Relaxed structures from a DFT study of interstitial Cl in amorphous In-Ga oxide (In:Ga = 1:1)

They can include metastable forms and reference structures, such as a clean host or a free molecule. Learned potentials proposed many of the starting structures, and made any amorphous part.

A periodic cell (ClGa36In36O108, charge -1), relaxed in r2SCAN:
181
Lattice="13.2648 0 0 0 13.2648 0 0 0 13.2648" pbc="T T T"
Ga 10.256 4.746 0.022
In 3.525 6.728 0.007
In 3.85 0.246 0.077
Ga 6.887 3.203 0.327
O 8.048 4.676 0.272
In 3.252 3.376 0.396
O 1.156 3.75 0.515
O 7.8 11.992 0.648
O 7.991 1.852 0.767
Ga 7.008 6.096 0.8
In 7.449 9.528 0.792
In 12.634 2.558 0.906
O 8.096 7.569 0.948
O 11.889 8.299 0.876
O 9.475 9.856 1.01
O 5.273 3.227 1.149
Ga 9.698 11.771 1.1
O 10.519 3.048 1.217
O 4.57 12.061 1.35
In 4.162 10.049 1.383
O 2.863 1.456 1.452
O 3.28 5.231 1.468
O 4.167 8.017 1.548
O 9.992 0.342 1.623
In 0.585 8.498 1.551
In 0.865 12.17 1.608
O 1.938 10.186 1.676
O 10.362 5.584 1.768
In 10.106 7.71 1.941
Ga 6.343 12.15 1.876
O 13.197 0.812 1.955
O 12.216 11.455 2.283
In 1.345 4.795 2.518
O 6.392 5.746 2.519
O 6.552 10.415 2.497
O 0.666 6.722 2.558
O 6.475 0.459 2.729
In 8.376 1.298 2.754
O 12.71 3.711 2.769
Ga 10.512 4.021 2.858
In 4.829 4.228 2.94
In 11.556 0.129 3.113
Ga 2.526 1.637 3.223
O 2.807 3.446 3.325
O 10.704 9.135 3.391
O 8.992 3.072 3.622
In 4.199 7.579 3.57
O 4.162 9.866 3.612
Cl 9.43 11.74 3.598
O 1.701 12.256 3.568
O 0.264 9.231 3.694
O 8.975 7.343 3.831
Ga 12.056 10.345 3.834
Ga 7.246 6.652 3.878
In 2.15 10.195 3.956
O 6.1 7.982 4.339
O 5.896 3.008 4.374
O 4.256 5.626 4.373
O 3.653 0.918 4.468
O 11.213 1.642 4.516
In 5.721 0.892 4.644
O 1.037 1.633 4.633
In 0.38 7.162 4.593
In 6.066 10.096 4.604
O 10.89 4.339 4.69
O 2.438 7.932 4.678
In 12.737 3.223 4.828
O 1.154 5.156 4.79
O 8.271 0.84 4.944
Ga 9.664 9.029 4.888
O 12.425 12.082 4.857
Ga 0.725 13.041 4.916
O 7.692 5.48 5.224
O 6.122 12.148 5.195
Ga 9.518 2.28 5.33
In 9.86 6.009 5.366
O 11.779 6.968 5.388
Ga 2.873 5.213 5.503
O 8.159 10.035 5.477
Ga 6.786 3.962 5.659
O 11.371 9.825 5.713
O 2.2 10.136 6.042
In 8.068 12.242 5.979
In 2.69 1.619 6.221
O 7.976 2.899 6.544
O 9.548 7.946 6.471
O 1.653 13.062 6.524
O 2.713 3.709 6.604
Ga 2.543 8.313 6.564
O 5.825 9.334 6.749
O 3.376 6.551 6.788
O 4.672 1.534 6.926
O 12.864 3.82 6.923
In 11.659 11.447 6.914
O 0.808 7.741 6.978
O 10.366 2.363 7.137
O 5.598 4.429 7.068
In 11.641 8.082 7.125
O 9.735 12.341 7.214
O 12.106 0.162 7.269
O 9.917 5.245 7.311
In 7.791 8.806 7.279
Ga 2.14 11.442 7.275
Ga 11.161 3.95 7.722
In 5.219 6.422 7.654
O 3.899 11.703 7.75
Ga 1.237 3.782 7.785
O 7.199 6.864 7.923
O 6.957 12.27 7.909
Ga 4.93 3.038 8.027
Ga 4.817 10.128 8.005
Ga 10.494 0.724 8.092
O 3.425 8.886 8.144
O 1.524 2.007 8.238
O 0.511 11.315 8.171
Ga 8.053 2.45 8.342
In 5.223 13.26 8.275
Ga 8.595 5.761 8.537
Ga 0.817 6.829 8.603
O 11.495 9.723 8.554
In 0.221 0.3 8.718
O 12.269 6.808 8.664
O 8.386 10.066 8.768
O 8.818 0.878 8.942
O 6.301 2.098 8.931
O 1.728 5.229 8.872
Ga 8.337 12.113 9.155
O 8.349 4.043 9.284
O 3.843 3.434 9.496
O 11.404 4.174 9.518
O 9.572 7.015 9.492
O 11.615 1.035 9.703
O 4.759 6.131 9.694
Ga 9.972 9.898 9.663
In 0.019 10.038 9.795
O 5.095 10.112 9.837
O 4.156 0.635 9.869
O 1.389 8.023 9.913
O 10.038 11.752 9.888
Ga 3.257 5.115 10.071
O 1.476 0.158 10.289
In 2.42 1.96 10.292
In 3.27 9.043 10.27
In 11.341 6.102 10.389
O 1.915 10.493 10.766
O 7.336 11.705 10.836
In 5.445 1.823 10.94
O 0.694 3.04 10.919
O 7.516 5.936 10.918
In 11.752 2.768 10.983
O 12.778 11.728 11.006
O 7.054 8.355 11.143
Ga 6.384 10.102 11.14
Ga 8.119 4.205 11.182
O 0.024 6.014 11.233
Ga 5.815 6.876 11.203
Ga 8.747 7.402 11.161
O 12.502 8.845 11.346
O 9.692 9.072 11.28
In 11.027 12.906 11.347
Ga 1.277 12.061 11.466
Ga 0.608 7.678 11.634
O 4.191 7.856 11.609
O 6.653 3.226 11.739
O 2.673 5.046 11.819
O 9.643 3.388 11.915
O 9.091 0.473 11.973
O 3.589 2.028 12.103
Ga 0.707 4.503 12.075
O 10.083 6.274 12.085
Ga 7.507 12.892 12.286
O 5.836 0.391 12.442
O 11.559 1.378 12.585
O 12.089 4.16 12.651
In 11.098 9.591 12.748
O 5.587 6.109 12.904
O 5.814 10.103 12.931
O 10.891 11.624 12.983
O 1.625 7.768 13.107
O 1.953 12.504 13.09
Ga 9.713 1.752 13.233

A periodic cell (ClGa36In36O108, charge -1), relaxed in HSE06:
181
Lattice="13.2648 0 0 0 13.2648 0 0 0 13.2648" pbc="T T T"
In 3.833 0.248 0.086
O 8.011 4.68 0.247
Ga 6.883 3.197 0.329
In 3.251 3.355 0.435
O 1.179 3.749 0.465
O 7.787 12.001 0.653
O 8.018 1.888 0.809
Ga 7 6.099 0.804
In 7.432 9.518 0.828
In 12.67 2.582 0.944
O 11.862 8.302 0.887
O 8.076 7.575 0.989
O 9.453 9.855 0.995
Ga 9.682 11.765 1.088
O 5.277 3.229 1.159
O 10.555 3.045 1.269
O 4.567 12.036 1.313
O 3.29 5.231 1.441
In 4.12 10.042 1.393
O 2.866 1.446 1.474
In 0.567 8.484 1.547
O 9.977 0.324 1.638
O 4.139 8.019 1.555
In 0.861 12.154 1.618
O 10.281 5.588 1.721
O 1.919 10.167 1.675
O 13.167 0.776 1.93
In 10.083 7.718 1.948
Ga 6.326 12.134 1.867
O 12.221 11.44 2.286
In 1.42 4.824 2.54
O 6.425 5.725 2.531
O 6.562 10.422 2.517
O 0.682 6.731 2.563
O 6.463 0.434 2.732
In 8.364 1.244 2.765
O 12.968 3.641 2.77
Ga 10.259 4.042 2.822
In 4.871 4.22 2.956
In 11.553 0.112 3.101
Ga 2.529 1.667 3.242
O 2.879 3.455 3.315
O 10.698 9.121 3.4
In 4.206 7.587 3.57
O 4.164 9.873 3.605
Cl 9.445 11.718 3.596
O 1.704 12.216 3.562
O 8.894 3.038 3.671
O 0.264 9.227 3.703
O 8.981 7.329 3.848
Ga 12.055 10.337 3.827
Ga 7.249 6.641 3.902
In 2.15 10.172 3.967
O 6.107 7.985 4.327
O 5.895 2.979 4.4
O 4.283 5.637 4.356
O 3.643 0.916 4.482
O 11.168 1.644 4.483
O 10.916 4.42 4.512
In 5.694 0.865 4.63
O 1.045 1.619 4.62
In 0.402 7.165 4.594
In 6.063 10.093 4.609
O 2.461 7.954 4.685
In 12.681 3.197 4.757
O 1.225 5.218 4.794
O 12.43 12.104 4.847
O 8.266 0.783 4.939
Ga 9.665 9.033 4.895
Ga 0.752 13.029 4.899
O 7.714 5.45 5.223
O 6.12 12.139 5.204
Ga 9.477 2.195 5.355
In 9.905 6.021 5.357
O 11.81 6.983 5.414
Ga 2.918 5.231 5.513
O 8.161 10.03 5.482
Ga 6.81 3.931 5.665
O 11.372 9.843 5.709
O 2.224 10.143 6.047
In 8.05 12.217 6.005
In 2.677 1.618 6.229
O 9.566 7.952 6.476
O 1.665 13.057 6.509
O 7.967 2.844 6.566
O 2.716 3.708 6.59
Ga 2.562 8.32 6.573
O 3.434 6.569 6.781
O 5.85 9.363 6.766
O 12.849 3.805 6.853
In 11.645 11.47 6.886
O 4.643 1.522 6.954
O 0.831 7.755 6.986
O 10.377 2.329 7.114
O 5.614 4.402 7.074
In 11.658 8.114 7.123
O 9.732 12.356 7.2
O 12.104 0.142 7.321
O 9.922 5.194 7.269
In 7.801 8.799 7.282
Ga 2.15 11.448 7.275
Ga 1.22 3.786 7.737
Ga 11.17 3.909 7.702
In 5.247 6.38 7.671
O 3.906 11.7 7.767
O 7.217 6.847 7.89
O 6.951 12.3 7.931
Ga 4.919 3.025 8.036
Ga 4.821 10.125 8.02
Ga 10.486 0.714 8.117
O 1.495 2.018 8.23
O 3.427 8.897 8.158
O 0.542 11.333 8.192
In 5.202 13.26 8.291
Ga 8.028 2.441 8.376
Ga 8.606 5.728 8.494
O 11.511 9.753 8.549
Ga 0.815 6.849 8.603
O 12.268 6.843 8.661
O 8.405 10.076 8.746
In 0.214 0.294 8.759
O 1.71 5.237 8.831
O 8.815 0.88 8.959
O 6.283 2.1 8.954
Ga 8.317 12.12 9.18
O 8.35 4.041 9.296
O 3.821 3.45 9.483
O 11.416 4.147 9.495
O 9.567 6.969 9.458
Ga 9.985 9.928 9.649
O 11.607 1.045 9.725
O 4.756 6.135 9.692
In 0.02 10.079 9.809
O 4.15 0.66 9.875
O 1.385 8.03 9.922
O 5.087 10.121 9.853
O 10.022 11.773 9.902
Ga 3.237 5.135 10.043
O 1.487 0.19 10.308
In 2.415 1.99 10.287
In 11.335 6.074 10.344
In 3.258 9.062 10.274
O 1.914 10.512 10.776
O 0.69 3.063 10.899
O 7.5 5.942 10.927
O 7.328 11.702 10.851
In 5.428 1.825 10.96
In 11.774 2.771 10.996
O 12.786 11.789 10.983
Ga 8.744 7.394 11.11
O 7.056 8.358 11.111
Ga 8.113 4.223 11.211
O 13.252 6.028 11.239
Ga 5.806 6.892 11.207
O 9.724 9.043 11.235
Ga 6.375 10.097 11.155
O 12.542 8.918 11.383
In 11.017 12.921 11.368
Ga 1.283 12.084 11.471
Ga 0.594 7.686 11.629
O 4.176 7.866 11.597
O 6.669 3.197 11.742
O 2.65 5.098 11.776
O 9.647 3.405 11.939
O 9.085 0.479 12.006
O 10.087 6.264 12.034
O 3.58 2.035 12.116
Ga 0.726 4.52 12.058
Ga 7.499 12.895 12.294
O 5.826 0.394 12.45
O 11.55 1.399 12.6
O 12.095 4.158 12.66
In 11.074 9.574 12.745
O 5.58 6.154 12.914
O 5.827 10.077 12.944
O 10.872 11.605 12.97
O 1.605 7.758 13.108
O 1.948 12.498 13.105
Ga 10.304 4.766 13.245
Ga 9.723 1.771 13.25
In 3.512 6.739 13.262
